Relaxed crystal structures

YbMn2Sb2 (P-3m1), relaxed in r2SCAN:
{"group": "P-3m1", "cell": {"a": 4.501, "c": 7.295}, "sites": [["Yb", "1a", 0, 0, 0], ["Mn", "2d", "1/3", "2/3", 0.3779], ["Sb", "2d", "1/3", "2/3", 0.7509]]}
